Relaxed structures from a DFT study of these cases, among others:
- HfCl4 adsorbed on a full inhibitor layer of 3-hexyne (bound by hexyne + H* → C6H11*; 2.8 per nm²) on Cu2O(100) with 5.6 bridging OH per nm² (a model of copper's native oxide)
- the reaction HfCl4 → HfCl3* + Cl* at a full inhibitor layer of 3-hexyne (bound by hexyne + H* → C6H11*; 2.8 per nm²) on Cu2O(100) with 5.6 bridging OH per nm² (a model of copper's native oxide)
- the reaction O-H* + HfCl4 → O-HfCl3* + HCl at a full inhibitor layer of 3-hexyne (bound by hexyne + H* → C6H11*; 2.8 per nm²) on Cu2O(100) with 5.6 bridging OH per nm² (a model of copper's native oxide)
- the reaction HfCl4 → HfCl4* (between the inhibitors) at a full inhibitor layer of 3-hexyne (bound by hexyne + H* → C6H11*; 2.8 per nm²) on Cu2O(100) with 5.6 bridging OH per nm² (a model of copper's native oxide)
- the reaction O-[C6H11]* + HfCl4 → O-HfCl3* + [C6H11]Cl at a full inhibitor layer of 3-hexyne (bound by hexyne + H* → C6H11*; 2.8 per nm²) on Cu2O(100) with 5.6 bridging OH per nm² (a model of copper's native oxide)
- HfCl4 adsorbed on a full inhibitor layer of 3-hexyne (bound by hexyne + H* → C6H11*; 2.8 per nm²), less one molecule per cell, on Cu2O(100) with 5.6 bridging OH per nm² (a model of copper's native oxide)
- the reaction HfCl4 → HfCl3* + Cl* at a full inhibitor layer of 3-hexyne (bound by hexyne + H* → C6H11*; 2.8 per nm²), less one molecule per cell, on Cu2O(100) with 5.6 bridging OH per nm² (a model of copper's native oxide)
- the reaction O-H* + HfCl4 → O-HfCl3* + HCl at a full inhibitor layer of 3-hexyne (bound by hexyne + H* → C6H11*; 2.8 per nm²), less one molecule per cell, on Cu2O(100) with 5.6 bridging OH per nm² (a model of copper's native oxide)

They can include metastable forms and reference structures, such as a clean host or a free molecule. Learned potentials proposed many of the starting structures, and made any amorphous part.

A slab (C24Cu64H56O40), relaxed in r2SCAN+rVV10 with the first 56 atoms held:
184
Lattice="11.9648 0 0 0 11.9648 0 0 0 27.5" pbc="T T F"
H 2.984 0.804 6.008
H 8.967 0.816 6.012
H 5.975 3.802 6.002
H 11.955 3.81 6.005
H 2.991 6.791 6.003
H 8.97 6.787 6
H 5.982 9.79 6.003
H 11.963 9.783 6.015
O 5.976 2.989 6.521
O 11.957 2.994 6.521
O 2.989 5.976 6.522
O 8.971 5.975 6.521
O 5.98 8.975 6.521
O 11.962 8.967 6.53
O 2.984 11.954 6.526
O 8.966 11.963 6.525
Cu 1.565 0.014 7.71
Cu 4.402 0.014 7.711
Cu 7.549 0.019 7.711
Cu 10.384 0.017 7.71
Cu 1.411 3.013 7.706
Cu 4.558 3.011 7.706
Cu 7.394 3.013 7.707
Cu 10.54 3.014 7.707
Cu 1.57 6.001 7.706
Cu 4.406 5.999 7.708
Cu 7.552 5.999 7.706
Cu 10.388 6.001 7.708
Cu 1.416 8.988 7.714
Cu 4.563 8.997 7.706
Cu 7.397 8.995 7.708
Cu 10.542 8.988 7.713
O 5.975 0.001 8.656
O 2.984 2.989 8.651
O 8.967 2.991 8.653
O 5.98 5.982 8.652
O 11.962 5.983 8.652
O 2.992 8.972 8.655
O 8.968 8.971 8.656
O 11.957 11.963 8.655
Cu 2.983 1.487 9.713
Cu 5.978 1.505 9.71
Cu 8.969 1.488 9.714
Cu 11.959 1.503 9.708
Cu 2.985 4.491 9.708
Cu 5.98 4.481 9.716
Cu 8.97 4.493 9.71
Cu 11.96 4.482 9.714
Cu 2.989 7.469 9.715
Cu 5.978 7.486 9.708
Cu 8.969 7.469 9.718
Cu 11.961 7.485 9.71
Cu 2.986 10.476 9.71
Cu 5.977 10.463 9.717
Cu 8.969 10.476 9.71
Cu 11.958 10.46 9.715
O 2.959 -0.001 10.783
O 0.153 2.987 10.781
O 5.784 2.994 10.78
O 2.978 5.979 10.779
O 9.014 5.979 10.778
O 0.067 8.967 10.82
O 5.897 8.971 10.807
O 9.028 11.959 10.772
Cu 7.358 2.988 11.724
Cu 4.473 0.022 11.823
Cu 10.56 2.965 11.759
Cu 10.503 5.943 11.848
Cu 4.478 6.042 11.839
Cu 7.504 6.002 11.807
Cu 7.44 8.953 11.834
Cu 7.482 11.948 11.754
Cu 10.519 11.874 11.846
Cu 4.345 3.028 11.947
Cu 1.545 5.973 11.935
Cu 10.531 8.928 11.91
Cu 4.419 9.01 11.941
Cu 1.541 3.011 11.993
Cu 1.511 8.991 11.981
Cu 1.547 11.915 11.966
O 8.943 2.942 12.638
O 6.005 0.033 12.833
O 0.012 5.919 12.924
O 6.008 6.07 12.856
O 8.956 8.884 12.895
O 0.013 11.804 12.953
O 2.974 9.052 13.105
O 2.952 3.06 13.163
Cu 8.802 1.416 13.649
Cu 8.944 4.508 13.612
Cu 3.194 1.249 13.711
Cu 3.193 4.859 13.748
Cu 3.113 7.251 13.709
Cu 5.964 1.635 13.76
Cu 5.923 4.466 13.752
Cu 6.021 7.636 13.826
Cu 6.004 10.41 13.776
Cu 8.82 10.499 13.779
Cu 3.231 10.82 13.78
Cu 11.652 1.388 13.883
Cu 11.668 4.361 13.905
Cu 8.846 7.36 13.929
Cu 11.717 7.393 13.993
Cu 11.682 10.335 14.051
O 8.516 0.035 14.845
O 5.821 3.054 14.946
O 11.43 2.843 14.974
O 8.776 5.806 14.952
O 5.965 9.04 15.038
O 11.466 8.823 15.138
H 10.582 2.883 15.431
C 3.087 6.029 15.436
C 3.252 0.068 15.457
H 6.603 3.153 15.512
O 0.807 5.417 15.539
H 2.63 7.042 15.541
H 6.795 9.089 15.533
H 9.166 0.097 15.555
H 5.415 0.248 15.602
H 2.852 1.103 15.563
O 0.943 11.514 15.638
H 1.743 3.009 15.663
H 8.683 3.466 15.724
C 1.997 5.088 15.739
H 5.177 6.469 15.724
C 2.127 11.151 15.807
H 1.673 9.107 15.96
H 10.157 10.621 16.093
C 8.38 5.444 16.2
H 3.391 9.438 16.225
C 4.566 11.911 16.231
H 3.322 3.471 16.317
C 2.258 3.716 16.322
C 4.367 5.962 16.263
H 4.696 4.927 16.376
C 10.971 8.794 16.416
C 2.379 9.795 16.433
C 8.367 4.135 16.533
H 4.758 10.865 16.482
H 7.059 7.024 16.597
H 10.932 6.687 16.675
C 10.233 9.833 16.84
H 7.72 1.482 16.878
H 0.505 7.425 16.865
H 8.738 7.403 16.856
C 7.986 6.625 17.034
C 11.418 7.556 17.137
H 7.773 10.991 17.125
H 4.564 1.87 17.224
C 4.581 0.81 17.49
H 9.353 1.762 17.498
H 4.012 7.7 17.503
C 4.185 6.629 17.624
H 7.554 9.308 17.602
C 8.289 1.933 17.696
C 1.651 3.571 17.718
H 0.593 3.838 17.685
C 7.998 3.426 17.812
C 2.111 9.844 17.94
C 7.997 10.26 17.906
H 6.933 3.554 18.049
H 3.714 0.609 18.124
H 5.483 0.627 18.078
H 1.733 2.538 18.059
C 9.511 10.111 18.119
H 1.118 10.259 18.124
H 3.326 6.212 18.156
H 5.065 6.506 18.256
H 2.151 4.211 18.448
H 2.15 8.843 18.372
C 7.803 6.413 18.529
H 2.85 10.461 18.454
H 9.888 11.049 18.547
H 8.031 1.402 18.614
H 8.546 3.827 18.667
C 11.3 7.479 18.652
H 6.988 5.727 18.753
H 7.496 10.58 18.823
H 9.692 9.343 18.867
H 8.707 6.015 18.988
H 11.807 6.577 19
H 7.575 7.367 19.011
H 10.269 7.422 18.994
H 11.769 8.337 19.136

A slab (C18Cl3Cu64H45HfO40), relaxed in r2SCAN+rVV10 with the first 56 atoms held:
171
Lattice="11.9648 0 0 0 11.9648 0 0 0 30" pbc="T T F"
H 2.984 0.804 6.008
H 8.967 0.816 6.012
H 5.975 3.802 6.002
H 11.955 3.81 6.005
H 2.991 6.791 6.003
H 8.97 6.787 6
H 5.982 9.79 6.003
H 11.963 9.783 6.015
O 5.976 2.989 6.521
O 11.957 2.994 6.521
O 2.989 5.976 6.522
O 8.971 5.975 6.521
O 5.98 8.975 6.521
O 11.962 8.967 6.53
O 2.984 11.954 6.526
O 8.966 11.963 6.525
Cu 1.565 0.014 7.71
Cu 4.402 0.014 7.711
Cu 7.549 0.019 7.712
Cu 10.384 0.017 7.71
Cu 1.411 3.013 7.706
Cu 4.558 3.011 7.706
Cu 7.394 3.013 7.707
Cu 10.54 3.014 7.707
Cu 1.57 6.001 7.707
Cu 4.406 5.999 7.709
Cu 7.552 5.999 7.706
Cu 10.388 6.001 7.708
Cu 1.416 8.988 7.714
Cu 4.563 8.997 7.707
Cu 7.397 8.995 7.708
Cu 10.542 8.988 7.713
O 5.975 0.001 8.656
O 2.984 2.989 8.651
O 8.967 2.991 8.653
O 5.98 5.982 8.652
O 11.962 5.983 8.652
O 2.992 8.972 8.655
O 8.968 8.971 8.656
O 11.957 11.963 8.655
Cu 2.983 1.487 9.713
Cu 5.978 1.505 9.71
Cu 8.969 1.488 9.714
Cu 11.959 1.503 9.708
Cu 2.985 4.491 9.708
Cu 5.98 4.481 9.716
Cu 8.97 4.493 9.71
Cu 11.96 4.482 9.714
Cu 2.989 7.469 9.715
Cu 5.978 7.486 9.708
Cu 8.969 7.469 9.718
Cu 11.961 7.485 9.71
Cu 2.986 10.476 9.71
Cu 5.977 10.463 9.717
Cu 8.969 10.476 9.71
Cu 11.958 10.46 9.715
O 2.909 -0.001 10.787
O 0.057 2.992 10.789
O 5.882 2.997 10.79
O 2.918 5.978 10.76
O 8.96 5.977 10.778
O 0.093 8.97 10.818
O 5.925 8.963 10.799
O 9.07 11.96 10.781
Cu 7.499 11.941 11.736
Cu 4.445 0.006 11.796
Cu 7.433 2.947 11.783
Cu 7.441 5.964 11.81
Cu 7.469 8.96 11.824
Cu 10.546 2.907 11.883
Cu 1.503 2.974 11.921
Cu 4.373 2.999 11.867
Cu 1.477 6.018 11.901
Cu 4.375 5.994 11.861
Cu 10.438 6.024 11.857
Cu 10.541 8.962 11.87
Cu 4.428 9.127 11.887
Cu 10.532 11.937 11.911
Cu 1.504 0.044 11.988
Cu 1.55 9.162 11.968
O 5.99 0.003 12.781
O 8.958 2.88 12.806
O 5.919 5.99 12.837
O 11.912 6.005 12.926
O 8.997 8.918 12.878
O 2.95 3.013 13.021
O 0.008 11.953 13.038
O 3.035 9.326 13.077
Cu 2.998 7.412 13.436
Cu 3.209 1.239 13.633
Cu 8.971 4.529 13.631
Cu 3.033 4.93 13.624
Cu 5.972 1.601 13.719
Cu 5.904 10.376 13.724
Cu 8.666 1.337 13.772
Cu 5.708 4.458 13.807
Cu 8.697 7.389 13.846
Cu 5.693 7.532 13.797
Cu 8.619 10.477 13.787
Cu 11.661 4.425 13.878
Cu 0.455 7.477 13.895
Cu 11.603 1.472 14.12
Cu 0.292 10.446 14.138
Cu 3.091 10.886 14.179
O 5.722 2.998 14.918
O 8.666 5.872 14.899
O 5.614 8.979 14.929
O 8.25 11.901 14.908
O 1.807 4.829 15.049
O 0.891 8.876 14.996
O 11.528 3.055 15.222
H 4.001 1.276 15.273
H 6.475 3.144 15.514
H 9.012 11.868 15.533
C 3.595 0.292 15.635
H 3.082 7.091 15.637
H 6.335 8.955 15.571
H 10.709 3.073 15.737
H 5.584 11.452 15.692
H 8.785 3.522 15.838
O 1.745 1.662 15.998
Cl 11.019 11.764 15.993
C 8.084 5.468 16.061
H 6.398 6.718 16.134
H 8.394 8.28 16.195
C 2.427 0.653 16.387
Hf 1.366 3.656 16.407
H 10.801 8.572 16.449
C 0.895 8.661 16.365
H 2.82 9.481 16.414
C 4.76 11.606 16.398
C 8.232 4.202 16.493
C 3.055 7.37 16.702
C 7.268 6.498 16.774
H 4.5 10.611 16.765
C 2.286 8.667 16.92
H 4.089 7.468 17.037
C 11.717 8.502 17.035
H 5.581 1.502 17.131
C 8.014 7.789 17.099
H 8.163 1.563 17.235
H 2.592 6.542 17.236
H 1.222 11.155 17.229
C 5.284 0.528 17.525
H 7.362 8.495 17.62
C 1.952 11.891 17.598
Cl 3.356 3.738 17.743
H 6.864 6.056 17.686
H 8.873 7.591 17.741
C 7.784 3.623 17.809
H 6.691 3.53 17.858
Cl 11.764 4.639 17.909
H 6.154 0.069 17.996
C 8.425 2.257 18.038
H 2.268 8.906 17.985
H 2.776 11.331 18.037
H 9.515 2.342 18.061
H 0.336 1.233 18.205
H 4.532 0.712 18.295
C 11.556 8.319 18.506
C 1.256 0.817 18.621
H 8.065 4.295 18.626
H 11.002 7.393 18.696
H 9.839 9.644 18.669
H 1.903 1.627 18.958
H 8.101 1.818 18.982
H 0.562 8.181 18.987
H 11.368 10.426 19.005
C 10.813 9.497 19.142
H 0.974 0.226 19.492
H 10.654 9.336 20.21

A molecule (C6ClH11), relaxed in r2SCAN+rVV10:
18
C6ClH11
H -2.14 0.685 0.503
C 0.064 2.475 0.563
C -0.412 1.54 -0.552
C -1.225 0.407 -0.013
C -0.919 -0.886 -0.077
C 0.272 -1.539 -0.698
C 1.239 -2.122 0.333
H -0.781 2.862 1.136
H 0.611 3.326 0.153
H 0.721 1.947 1.256
H 0.446 1.176 -1.118
H -1.028 2.113 -1.254
H -0.075 -2.334 -1.365
H 0.789 -0.807 -1.32
H 2.085 -2.599 -0.163
H 0.743 -2.867 0.953
H 1.623 -1.338 0.987
Cl -2.014 -2.038 0.675

A slab (C18Cl4Cu64H46HfO40), relaxed in r2SCAN+rVV10 with the first 56 atoms held:
173
Lattice="11.9648 0 0 0 11.9648 0 0 0 27.5" pbc="T T F"
H 2.984 0.804 6.008
H 8.967 0.816 6.012
H 5.975 3.802 6.002
H 11.955 3.81 6.005
H 2.991 6.791 6.003
H 8.97 6.787 6
H 5.982 9.79 6.003
H 11.963 9.783 6.015
O 5.976 2.989 6.521
O 11.957 2.994 6.521
O 2.989 5.976 6.522
O 8.971 5.975 6.521
O 5.98 8.975 6.521
O 11.962 8.967 6.53
O 2.984 11.954 6.526
O 8.966 11.963 6.525
Cu 1.565 0.014 7.71
Cu 4.402 0.014 7.711
Cu 7.549 0.019 7.711
Cu 10.384 0.017 7.71
Cu 1.411 3.013 7.706
Cu 4.558 3.011 7.706
Cu 7.394 3.013 7.707
Cu 10.54 3.014 7.707
Cu 1.57 6.001 7.706
Cu 4.406 5.999 7.708
Cu 7.552 5.999 7.706
Cu 10.388 6.001 7.708
Cu 1.416 8.988 7.714
Cu 4.563 8.997 7.706
Cu 7.397 8.995 7.708
Cu 10.542 8.988 7.713
O 5.975 0.001 8.656
O 2.984 2.989 8.651
O 8.967 2.991 8.653
O 5.98 5.982 8.652
O 11.962 5.983 8.652
O 2.992 8.972 8.655
O 8.968 8.971 8.656
O 11.957 11.963 8.655
Cu 2.983 1.487 9.713
Cu 5.978 1.505 9.71
Cu 8.969 1.488 9.714
Cu 11.959 1.503 9.708
Cu 2.985 4.491 9.708
Cu 5.98 4.481 9.716
Cu 8.97 4.493 9.71
Cu 11.96 4.482 9.714
Cu 2.989 7.469 9.715
Cu 5.978 7.486 9.708
Cu 8.969 7.469 9.718
Cu 11.961 7.485 9.71
Cu 2.986 10.476 9.71
Cu 5.977 10.463 9.717
Cu 8.969 10.476 9.71
Cu 11.958 10.46 9.715
O 9.024 0 10.766
O 5.978 2.988 10.782
O 11.955 2.985 10.785
O 2.91 5.981 10.786
O 9.007 5.976 10.794
O 0.084 8.969 10.792
O 5.98 8.974 10.799
O 2.885 11.961 10.804
Cu 1.484 2.983 11.85
Cu 7.503 2.967 11.819
Cu 4.413 5.993 11.84
Cu 7.457 5.966 11.806
Cu 7.538 8.868 11.794
Cu 4.43 11.928 11.792
Cu 7.543 11.954 11.841
Cu 4.482 2.939 11.855
Cu 10.467 2.935 11.861
Cu 1.481 5.841 11.94
Cu 10.475 5.88 11.927
Cu 10.558 8.85 11.859
Cu 1.526 9.015 11.936
Cu 4.486 8.99 11.894
Cu 1.38 11.956 11.868
Cu 10.411 11.949 11.962
O 5.97 11.958 12.784
O 8.977 2.861 12.907
O 2.98 2.961 12.909
O 5.934 5.974 12.853
O 9.036 8.83 12.867
O 0.003 5.696 13.016
O 3.01 9.086 13.007
O 11.906 11.905 13.006
Cu 8.942 10.637 13.487
Cu 8.894 1.061 13.708
Cu 6.14 1.559 13.725
Cu 6.039 4.397 13.803
Cu 3.223 4.54 13.835
Cu 8.791 4.46 13.777
Cu 8.886 7.289 13.85
Cu 3.074 7.447 13.845
Cu 11.945 7.381 13.782
Cu 6.183 7.527 13.808
Cu 6.311 10.437 13.778
Cu 2.431 1.548 13.93
Cu 11.601 1.476 13.997
Cu 11.485 4.185 13.987
Cu 11.568 10.356 13.973
Cu 3.711 10.356 14.191
O 6.13 2.94 14.938
O 8.388 5.862 14.888
O 6.617 8.982 14.877
O 3.247 5.987 14.995
O 11.782 8.801 14.981
H 4.43 0.627 15.073
O 1.915 0.322 15.187
O 11.258 2.816 15.314
H 6.976 2.914 15.416
H 9.275 9.258 15.426
O 8.548 1.423 15.624
C 4.175 11.666 15.609
H 3.375 3.206 15.744
H 8.816 5.749 15.749
H 6.043 8.986 15.655
H 0.848 6.111 15.797
C 2.775 11.546 15.817
H 0.093 2.897 15.87
H 8.058 0.658 15.955
H 4.003 8.183 16.019
C 11.042 8.356 16.064
C 3.957 6.109 16.156
C 9.729 8.604 16.173
H 6.147 11.087 16.242
H 1.241 10.234 16.386
Cl 10.926 11.739 16.417
H 11.271 5.59 16.53
H 5.262 4.476 16.583
C 4.327 7.32 16.607
C 3.265 3.7 16.717
C 0.224 6.163 16.696
C 5.178 11.337 16.695
H 2.236 4.048 16.816
C 2.182 10.586 16.81
C 4.271 4.832 16.89
H 7.934 7.735 16.881
H 2.836 9.72 16.925
H 5.736 1.428 17.109
Hf 9.982 1.94 17.071
C 11.869 7.61 17.071
H 0.842 8.158 17.205
Cl 8.884 4.09 17.312
C 8.834 8.201 17.3
H 4.868 10.448 17.253
H 3.43 2.93 17.472
H 0.773 5.674 17.502
H 7.93 10.16 17.549
C 5.384 0.547 17.652
H 5.738 8.43 17.762
H 9.306 7.436 17.922
C 5.054 7.583 17.893
H 4.352 5.074 17.95
H 11.351 7.626 18.031
H 1.369 0.197 18.068
H 4.449 0.82 18.143
H 5.7 6.737 18.144
Cl 0.056 2.625 18.185
C 8.428 9.4 18.158
C 1.921 11.229 18.175
H 6.12 0.305 18.42
H 9.302 9.878 18.603
H 2.851 11.428 18.708
H 1.319 10.555 18.788
Cl 8.858 1.009 18.907
H 3.502 8.764 18.865
H 7.747 9.107 18.96
C 4.121 7.888 19.069
H 3.448 7.049 19.252
H 4.686 8.082 19.983

A slab (C18Cl4Cu64H46HfO40), relaxed in r2SCAN+rVV10 with the first 56 atoms held:
173
Lattice="11.9648 0 0 0 11.9648 0 0 0 27.5" pbc="T T F"
H 2.984 0.804 6.008
H 8.967 0.816 6.012
H 5.975 3.802 6.002
H 11.955 3.81 6.005
H 2.991 6.791 6.003
H 8.97 6.787 6
H 5.982 9.79 6.003
H 11.963 9.783 6.015
O 5.976 2.989 6.521
O 11.957 2.994 6.521
O 2.989 5.976 6.522
O 8.971 5.975 6.521
O 5.98 8.975 6.521
O 11.962 8.967 6.53
O 2.984 11.954 6.526
O 8.966 11.963 6.525
Cu 1.565 0.014 7.71
Cu 4.402 0.014 7.711
Cu 7.549 0.019 7.711
Cu 10.384 0.017 7.71
Cu 1.411 3.013 7.706
Cu 4.558 3.011 7.706
Cu 7.394 3.013 7.707
Cu 10.54 3.014 7.707
Cu 1.57 6.001 7.706
Cu 4.406 5.999 7.708
Cu 7.552 5.999 7.706
Cu 10.388 6.001 7.708
Cu 1.416 8.988 7.714
Cu 4.563 8.997 7.706
Cu 7.397 8.995 7.708
Cu 10.542 8.988 7.713
O 5.975 0.001 8.656
O 2.984 2.989 8.651
O 8.967 2.991 8.653
O 5.98 5.982 8.652
O 11.962 5.983 8.652
O 2.992 8.972 8.655
O 8.968 8.971 8.656
O 11.957 11.963 8.655
Cu 2.983 1.487 9.713
Cu 5.978 1.505 9.71
Cu 8.969 1.488 9.714
Cu 11.959 1.503 9.708
Cu 2.985 4.491 9.708
Cu 5.98 4.481 9.716
Cu 8.97 4.493 9.71
Cu 11.96 4.482 9.714
Cu 2.989 7.469 9.715
Cu 5.978 7.486 9.708
Cu 8.969 7.469 9.718
Cu 11.961 7.485 9.71
Cu 2.986 10.476 9.71
Cu 5.977 10.463 9.717
Cu 8.969 10.476 9.71
Cu 11.958 10.46 9.715
O 9.032 0 10.764
O 5.962 2.989 10.78
O 11.962 2.986 10.789
O 2.899 5.98 10.787
O 9.002 5.975 10.796
O 0.101 8.97 10.787
O 5.964 8.972 10.798
O 2.905 11.961 10.806
Cu 7.491 2.962 11.81
Cu 7.448 5.973 11.807
Cu 10.564 8.845 11.831
Cu 7.527 8.865 11.781
Cu 4.451 11.914 11.79
Cu 7.541 11.937 11.827
Cu 1.404 0.023 11.873
Cu 10.435 0.016 11.943
Cu 4.481 2.937 11.87
Cu 10.463 2.932 11.855
Cu 1.496 2.968 11.851
Cu 1.465 5.814 11.936
Cu 10.467 5.855 11.932
Cu 4.389 6.006 11.861
Cu 1.542 9.024 11.929
Cu 4.479 8.981 11.904
O 9.04 8.822 12.832
O 5.983 11.921 12.794
O 8.966 2.825 12.895
O 2.983 2.948 12.93
O 5.922 6.008 12.856
O 11.923 0.005 13.002
O 11.958 5.646 13.023
O 3.01 9.078 13.022
Cu 8.977 10.627 13.434
Cu 8.898 1.044 13.709
Cu 6.168 1.528 13.722
Cu 0.011 7.357 13.736
Cu 6.063 4.421 13.774
Cu 8.804 4.427 13.77
Cu 3.071 4.536 13.849
Cu 8.923 7.285 13.816
Cu 6.211 7.535 13.84
Cu 6.332 10.404 13.79
Cu 2.918 7.434 13.853
Cu 11.579 10.403 13.928
Cu 2.44 1.569 13.992
Cu 11.455 4.145 14.011
Cu 11.604 1.495 14.052
Cu 3.724 10.335 14.212
O 6.141 2.946 14.879
O 8.472 5.859 14.87
O 11.799 8.824 14.881
O 6.664 8.974 14.919
O 3.015 5.978 15.014
H 4.444 0.605 15.067
O 1.931 0.317 15.224
O 11.176 2.799 15.367
H 9.296 9.24 15.427
H 6.917 2.968 15.464
O 8.522 1.113 15.62
C 4.194 11.649 15.616
H 8.927 5.767 15.717
H 6.091 8.999 15.695
H 0.19 5.73 15.842
C 2.797 11.536 15.842
H 8.279 0.209 15.866
H 11.938 2.916 15.967
H 4.629 4.082 15.992
H 3.969 8.1 16.015
C 11.106 8.363 15.987
C 3.829 6.034 16.119
C 9.798 8.598 16.154
H 6.174 11.115 16.259
H 2.118 3.888 16.369
H 1.275 10.219 16.444
Cl 11.007 11.707 16.494
C 4.293 7.212 16.566
C 4.103 4.697 16.732
C 5.2 11.349 16.707
C 11.833 6.075 16.834
H 1.049 7.872 16.764
C 0.008 7.591 16.946
C 2.215 10.588 16.854
H 10.804 5.745 16.995
H 8.115 7.581 16.956
H 2.877 9.73 16.986
H 5.754 1.444 17.087
Hf 9.87 1.819 17.081
Cl 8.517 3.833 17.114
C 2.848 3.954 17.182
C 8.969 8.168 17.32
H 4.905 10.461 17.277
H 3.093 2.936 17.488
H 7.863 10.029 17.48
C 5.376 0.581 17.642
H 4.789 4.811 17.572
H 0.491 5.568 17.57
H 5.802 8.269 17.644
C 5.11 7.433 17.804
H 2.362 4.451 18.022
H 5.748 6.568 18.002
H 9.538 7.504 17.976
H 11.732 7.902 17.967
H 1.422 0.236 18.084
H 4.425 0.868 18.092
C 8.449 9.361 18.12
C 1.958 11.26 18.208
Cl 11.779 2.696 18.275
H 6.086 0.361 18.439
H 9.271 9.951 18.526
H 2.89 11.452 18.741
H 1.342 10.608 18.829
Cl 8.804 0.88 18.942
H 3.625 8.614 18.878
H 7.809 9.042 18.946
C 4.259 7.739 19.04
H 3.602 6.896 19.266
H 4.884 7.933 19.914

A slab (C18Cu64H46O40), relaxed in r2SCAN+rVV10 with the first 56 atoms held:
168
Lattice="11.9648 0 0 0 11.9648 0 0 0 27.5" pbc="T T F"
H 2.984 0.804 6.008
H 8.967 0.816 6.012
H 5.975 3.802 6.002
H 11.955 3.81 6.005
H 2.991 6.791 6.003
H 8.97 6.787 6
H 5.982 9.79 6.003
H 11.963 9.783 6.015
O 5.976 2.989 6.521
O 11.957 2.994 6.521
O 2.989 5.976 6.522
O 8.971 5.975 6.521
O 5.98 8.975 6.521
O 11.962 8.967 6.53
O 2.984 11.954 6.526
O 8.966 11.963 6.525
Cu 1.565 0.014 7.71
Cu 4.402 0.014 7.711
Cu 7.549 0.019 7.711
Cu 10.384 0.017 7.71
Cu 1.411 3.013 7.706
Cu 4.558 3.011 7.706
Cu 7.394 3.013 7.707
Cu 10.54 3.014 7.707
Cu 1.57 6.001 7.706
Cu 4.406 5.999 7.708
Cu 7.552 5.999 7.706
Cu 10.388 6.001 7.708
Cu 1.416 8.988 7.714
Cu 4.563 8.997 7.706
Cu 7.397 8.995 7.708
Cu 10.542 8.988 7.713
O 5.975 0.001 8.656
O 2.984 2.989 8.651
O 8.967 2.991 8.653
O 5.98 5.982 8.652
O 11.962 5.983 8.652
O 2.992 8.972 8.655
O 8.968 8.971 8.656
O 11.957 11.963 8.655
Cu 2.983 1.487 9.713
Cu 5.978 1.505 9.71
Cu 8.969 1.488 9.714
Cu 11.959 1.503 9.708
Cu 2.985 4.491 9.708
Cu 5.98 4.481 9.716
Cu 8.97 4.493 9.71
Cu 11.96 4.482 9.714
Cu 2.989 7.469 9.715
Cu 5.978 7.486 9.708
Cu 8.969 7.469 9.718
Cu 11.961 7.485 9.71
Cu 2.986 10.476 9.71
Cu 5.977 10.463 9.717
Cu 8.969 10.476 9.71
Cu 11.958 10.46 9.715
O 2.947 -0.001 10.808
O 0.034 2.989 10.779
O 5.978 2.99 10.784
O 2.983 5.981 10.785
O 8.965 5.979 10.796
O 0.084 8.966 10.795
O 5.934 8.968 10.795
O 8.953 11.962 10.78
Cu 1.529 2.995 11.843
Cu 7.493 2.999 11.824
Cu 10.496 2.981 11.829
Cu 7.479 8.941 11.802
Cu 10.447 11.91 11.845
Cu 7.444 11.956 11.83
Cu 4.518 2.951 11.892
Cu 1.516 5.934 11.884
Cu 4.443 5.978 11.893
Cu 7.456 5.966 11.859
Cu 10.47 5.958 11.864
Cu 10.543 8.927 11.85
Cu 1.527 9.048 11.942
Cu 4.473 9.02 11.923
Cu 1.454 11.95 11.88
Cu 4.453 11.959 11.852
O 8.999 8.944 12.84
O 5.951 0.01 12.904
O 3.015 2.989 12.933
O 8.998 3.008 12.881
O 0.013 5.88 12.928
O 5.948 5.929 12.929
O 11.92 11.861 12.937
O 3.004 9.128 13.036
Cu 8.915 10.562 13.74
Cu 8.96 1.42 13.813
Cu 11.69 1.499 13.84
Cu 6.224 1.589 13.81
Cu 2.959 4.586 13.839
Cu 8.988 4.573 13.847
Cu 8.965 7.386 13.826
Cu 0.122 7.5 13.802
Cu 6.168 10.362 13.795
Cu 11.826 4.315 13.886
Cu 6.166 4.368 13.869
Cu 2.914 7.486 13.864
Cu 6.196 7.485 13.861
Cu 11.832 10.29 13.892
Cu 2.392 1.637 13.994
Cu 3.594 10.441 14.234
O 2.924 6.022 15.028
O 8.902 5.981 15.035
O 6.514 8.938 14.95
O 8.813 11.957 14.98
H 4.318 0.673 15.095
O 11.532 2.909 15.055
O 6.312 2.955 15.06
O 0.123 8.874 15.072
O 1.806 0.502 15.328
H 7.189 2.97 15.465
H 9.692 6.012 15.589
H 9.659 9.56 15.596
H 9.575 11.927 15.572
H 0.281 2.807 15.699
H 5.883 8.921 15.68
C 4.042 11.732 15.658
H 4.439 4.063 15.927
C 2.653 11.7 15.94
H 11.77 5.748 16.113
C 3.703 6.035 16.151
H 3.803 8.108 16.172
C 11.362 8.531 16.192
H 6.064 11.298 16.182
H 1.926 3.997 16.392
C 10.104 8.948 16.383
H 1.589 9.959 16.482
C 3.962 4.668 16.708
C 4.132 7.195 16.678
C 5.093 11.36 16.685
H 1.217 7.671 16.873
C 2.05 10.808 16.995
C 11.645 6.183 17.114
C 0.158 7.635 17.137
H 4.906 10.366 17.109
C 2.688 3.962 17.176
H 8.465 7.901 17.236
H 7.916 10.345 17.204
H 0.177 11.872 17.189
H 5.37 1.423 17.379
H 2.891 2.914 17.407
H 10.594 6.106 17.407
H 4.679 4.724 17.528
C 9.212 8.647 17.543
H 2.839 10.404 17.631
C 5.184 0.432 17.803
H 0.258 5.566 17.803
H 5.681 8.155 17.786
C 0.988 11.523 17.827
C 4.931 7.367 17.933
C 8.479 9.898 18.027
H 2.276 4.442 18.066
H 5.504 6.462 18.15
H 0.066 8.027 18.155
H 1.406 0.422 18.349
H 4.252 0.479 18.372
H 9.779 8.2 18.365
H 9.184 10.648 18.394
H 5.996 0.2 18.496
H 0.569 10.844 18.572
H 7.779 9.666 18.833
H 3.485 8.633 18.954
C 4.069 7.729 19.145
H 3.362 6.926 19.363
H 4.679 7.903 20.034
